Relaxed structures: P21/m MoTe2(001) on Fm-3m Pd(111)

2 cells of MoTe2(001) on 7 of Pd(111), with [010] along [2-31]; the film is strained by +4.2% and −0.3% in the plane and −3.1% along its normal. The learned potential PET-MAD placed the film on the substrate, for up to three pairs of terminations. DFT then relaxed up to 6 Å on each side of the interface, with the rest of the substrate held and the rest of the film rigid, and the same atoms of each slab alone.

The interface (8 Mo, 42 Pd and 16 Te atoms), relaxed in r2SCAN+rVV10:
66
Lattice="-1.3779 7.1597 0 -5.5115 -4.7731 0 0 0 38.4" pbc="T T F"
Pd -5.509 -1.591 7.178
Pd -2.753 -1.591 7.178
Pd -4.131 0.795 7.178
Pd -1.375 0.795 7.178
Pd -5.509 3.182 7.178
Pd -2.753 3.182 7.178
Pd -1.375 5.568 7.178
Pd -5.511 -3.185 9.433
Pd -4.133 -0.799 9.433
Pd -1.377 -0.799 9.433
Pd -5.51 1.588 9.433
Pd -2.755 1.588 9.433
Pd -4.133 3.975 9.433
Pd -1.377 3.975 9.433
Pd -4.134 -2.387 11.66
Pd -5.511 0 11.66
Pd -2.756 0 11.66
Pd 0 0 11.66
Pd -4.134 2.387 11.66
Pd -1.378 2.387 11.66
Pd -2.756 4.773 11.66
Pd -5.517 -1.595 13.886
Pd -2.755 -1.598 13.905
Pd -4.141 0.797 13.899
Pd -1.388 0.789 13.893
Pd -5.503 3.178 13.908
Pd -2.755 3.187 13.898
Pd -1.376 5.576 13.906
Pd -5.507 -3.194 16.111
Pd -4.139 -0.793 16.122
Pd -2.788 1.596 16.126
Pd -1.376 3.986 16.135
Pd -1.366 -0.801 16.16
Pd -5.521 1.595 16.188
Pd -4.115 3.979 16.177
Pd -1.386 2.44 18.297
Pd -4.116 -2.405 18.365
Pd -5.512 0.006 18.447
Pd -2.794 -0.014 18.363
Pd -6.88 2.377 18.469
Pd -4.158 2.402 18.509
Pd -2.744 4.767 18.515
Te -1.52 0.99 20.426
Te -4.462 -1.216 20.636
Te -4.928 2.271 21.035
Te -2.321 4.587 21.085
Mo -3.226 0.476 22.411
Mo -0.777 2.598 22.42
Mo -3.33 -2.553 22.642
Mo -0.472 -0.223 22.567
Te -5.698 0.235 23.812
Te -3.042 2.716 23.979
Te -5.074 -3.35 24.53
Te -2.244 -0.921 24.502
Te -4.12 1.176 27.319
Te -1.364 3.562 27.319
Te -3.461 -2.36 27.942
Te -0.705 0.026 27.942
Mo -5.09 -0.481 29.237
Mo -2.334 1.906 29.237
Mo -5.201 2.433 29.434
Mo -2.445 4.82 29.434
Te -5.456 -2.842 30.77
Te -2.7 -0.455 30.77
Te -6.167 0.763 31.359
Te -3.411 3.15 31.359

The strained slab of P21/m MoTe2(001) alone (8 Mo and 16 Te atoms), relaxed in r2SCAN+rVV10:
24
Lattice="-1.3779 7.1597 0 -5.5115 -4.7731 0 0 0 24" pbc="T T F"
Te -4.263 -1.485 6.5
Te -1.507 0.902 6.505
Te -4.923 2.063 7.089
Te -2.168 4.453 7.093
Mo -3.287 0.164 8.416
Mo -0.525 2.559 8.417
Mo -3.185 -2.735 8.636
Mo -0.423 -0.341 8.639
Te -5.675 0.146 9.926
Te -2.923 2.531 9.925
Te -4.958 -3.464 10.554
Te -2.201 -1.081 10.55
Te -4.137 1.147 13.358
Te -1.382 3.534 13.358
Te -3.479 -2.389 13.981
Te -0.723 -0.002 13.981
Mo -5.107 -0.51 15.276
Mo -2.352 1.877 15.276
Mo -5.218 2.405 15.473
Mo -2.462 4.791 15.473
Te -5.474 -2.87 16.81
Te -2.718 -0.484 16.81
Te -6.184 0.735 17.398
Te -3.428 3.121 17.398

The interface (8 Mo, 42 Pd and 16 Te atoms), relaxed in r2SCAN+rVV10:
66
Lattice="-1.3779 7.1597 0 -5.5115 -4.7731 0 0 0 38.4" pbc="T T F"
Pd -5.509 -1.591 7.177
Pd -2.753 -1.591 7.177
Pd -4.131 0.795 7.177
Pd -1.375 0.795 7.177
Pd -5.509 3.182 7.177
Pd -2.753 3.182 7.177
Pd -1.375 5.568 7.177
Pd -5.511 -3.185 9.433
Pd -4.133 -0.799 9.433
Pd -1.377 -0.799 9.433
Pd -5.51 1.588 9.433
Pd -2.755 1.588 9.433
Pd -4.133 3.975 9.433
Pd -1.377 3.975 9.433
Pd -4.134 -2.387 11.66
Pd -5.511 0 11.66
Pd -2.756 0 11.66
Pd 0 0 11.66
Pd -4.134 2.387 11.66
Pd -1.378 2.387 11.66
Pd -2.756 4.773 11.66
Pd -5.505 -1.596 13.907
Pd -2.756 -1.578 13.893
Pd -4.139 0.799 13.903
Pd -1.372 0.803 13.899
Pd -5.518 3.177 13.909
Pd -2.756 3.19 13.885
Pd -1.375 5.565 13.897
Pd -1.357 -0.763 16.126
Pd -2.753 1.598 16.121
Pd -4.144 3.986 16.112
Pd -1.371 3.976 16.133
Pd -5.501 -3.171 16.189
Pd -4.142 -0.798 16.161
Pd -5.52 1.578 16.176
Pd -2.706 4.762 18.295
Pd -2.752 0.048 18.366
Pd -4.161 2.389 18.365
Pd -1.375 2.389 18.44
Pd -4.146 -2.383 18.476
Pd -5.523 -0.001 18.514
Pd -6.867 2.405 18.508
Te -2.505 -1.554 20.429
Te -2.946 2.093 20.632
Te -5.201 -4.017 21.032
Te -5.877 -0.277 21.087
Mo -2.098 0.181 22.41
Mo -2.86 4.152 22.419
Mo -4.076 -1.864 22.572
Mo -4.67 1.791 22.641
Te -1.066 2.439 23.814
Te -1.628 6.06 23.976
Te -3.8 0.029 24.499
Te -4.482 3.693 24.536
Te -1.044 0.602 27.313
Te -1.733 4.182 27.313
Te -3.767 -1.778 27.944
Te -4.456 1.802 27.944
Mo -2.009 2.269 29.228
Mo -2.698 5.849 29.228
Mo -4.942 -3.858 29.435
Mo -5.631 -0.278 29.435
Te -3.176 0.192 30.763
Te -3.865 3.772 30.763
Te -5.905 -2.186 31.355
Te -6.594 1.394 31.355

The strained slab of P21/m MoTe2(001) alone (8 Mo and 16 Te atoms), relaxed in r2SCAN+rVV10:
24
Lattice="-1.3779 7.1597 0 -5.5115 -4.7731 0 0 0 24" pbc="T T F"
Te -2.575 -1.523 6.526
Te -3.266 2.055 6.525
Te -5.374 -3.915 7.113
Te -6.06 -0.338 7.115
Mo -2.323 0.383 8.44
Mo -3.01 3.958 8.439
Mo -4.195 -1.836 8.661
Mo -4.886 1.746 8.661
Te -1.144 2.461 9.949
Te -1.836 6.042 9.947
Te -3.945 0.069 10.576
Te -4.631 3.65 10.576
Te -1.06 0.623 13.374
Te -1.749 4.203 13.374
Te -3.782 -1.758 14.005
Te -4.471 1.822 14.005
Mo -2.025 2.29 15.289
Mo -2.713 5.87 15.289
Mo -4.958 -3.837 15.496
Mo -5.647 -0.257 15.496
Te -3.191 0.213 16.824
Te -3.88 3.793 16.824
Te -5.92 -2.165 17.416
Te -6.609 1.415 17.416
